Relaxed crystal structures

Zr6CuO (P-1), relaxed in r2SCAN:
{"group": "P-1", "cell": {"a": 5.058, "b": 5.721, "c": 5.876, "alpha": 81.24, "beta": 66.45, "gamma": 89.15}, "sites": [["Zr", "2i", 0.0965, 0.6347, 0.7589], ["Zr", "2i", 0.2557, 0.1723, 0.4952], ["Zr", "2i", 0.4287, 0.7174, 0.1498], ["Cu", "1a", 0, 0, 0], ["O", "1h", 0.5, 0.5, 0.5]]}

Y5Al2Bi2 (Cmce), relaxed in r2SCAN:
{"group": "Cmce", "cell": {"a": 15.68, "b": 8.073, "c": 8.071}, "sites": [["Y", "4a", 0, 0, 0], ["Y", "16g", 0.1295, 0.1698, 0.3312], ["Al", "8f", 0, 0.1214, 0.6207], ["Bi", "8d", 0.2058, 0, 0]]}

Y5Al2Bi2 (Cmce), relaxed in PBEsol:
{"group": "Cmce", "cell": {"a": 15.491, "b": 7.977, "c": 7.963}, "sites": [["Y", "4a", 0, 0, 0], ["Y", "16g", 0.1307, 0.1721, 0.3292], ["Al", "8f", 0, 0.1216, 0.621], ["Bi", "8d", 0.2074, 0, 0]]}

Y2Zn2Te (R-3m), relaxed in r2SCAN:
{"group": "R-3m", "cell": {"a": 4.242, "c": 23.322}, "sites": [["Y", "6c", 0, 0, 0.0823], ["Zn", "6c", 0, 0, 0.3302], ["Te", "3b", 0, 0, 0.5]]}

Zr6ZnTl (P4/mmm), relaxed in r2SCAN:
{"group": "P4/mmm", "cell": {"a": 4.412, "c": 8.802}, "sites": [["Zr", "1a", 0, 0, 0], ["Zr", "1b", 0, 0, 0.5], ["Zr", "4i", 0, 0.5, 0.2413], ["Zn", "1c", 0.5, 0.5, 0], ["Tl", "1d", 0.5, 0.5, 0.5]]}

Zr6ZnTl (Pm-3), relaxed in r2SCAN:
{"group": "Pm-3", "cell": {"a": 5.571}, "sites": [["Zr", "6f", 0.2461, 0, 0.5], ["Zn", "1a", 0, 0, 0], ["Tl", "1b", 0.5, 0.5, 0.5]]}

Y5Tl2Al2 (Cmce), relaxed in r2SCAN:
{"group": "Cmce", "cell": {"a": 15.977, "b": 8.002, "c": 7.781}, "sites": [["Y", "4a", 0, 0, 0], ["Y", "16g", 0.1336, 0.1845, 0.3259], ["Al", "8f", 0, 0.1172, 0.6193], ["Tl", "8d", 0.215, 0, 0]]}
